Relaxed structures from a DFT study of the gas-phase protolysis ScCl3 + HCOOH → Sc(HCOO)Cl2 + HCl

They can include metastable forms and fragments. Learned potentials proposed many of the starting structures.

A free molecule (1 C, 2 Cl, 1 H, 2 O and 1 Sc atoms, singlet), relaxed in ωB97X-D3(BJ):
7
pbc="F F F"
Sc 0.656 0.262 0.753
Cl 2.835 -0.391 0.64
Cl -0.075 1.497 2.523
O -0.727 -1.116 -0.006
C -0.88 -0.352 -1.009
H -1.582 -0.633 -1.815
O -0.227 0.734 -1.086

The reactants' complex (1 C, 3 Cl, 2 H, 2 O and 1 Sc atoms, singlet), relaxed in ωB97X-D3(BJ):
9
pbc="F F F"
Sc 0.884 0.274 1.25
Cl 2.575 -1.203 1.645
Cl 1.226 2.462 1.79
Cl -1.259 -0.535 1.807
O 0.506 0.219 -0.825
C -0.421 -0.091 -1.579
H -0.308 -0.002 -2.672
O -1.577 -0.533 -1.209
H -1.626 -0.593 -0.207
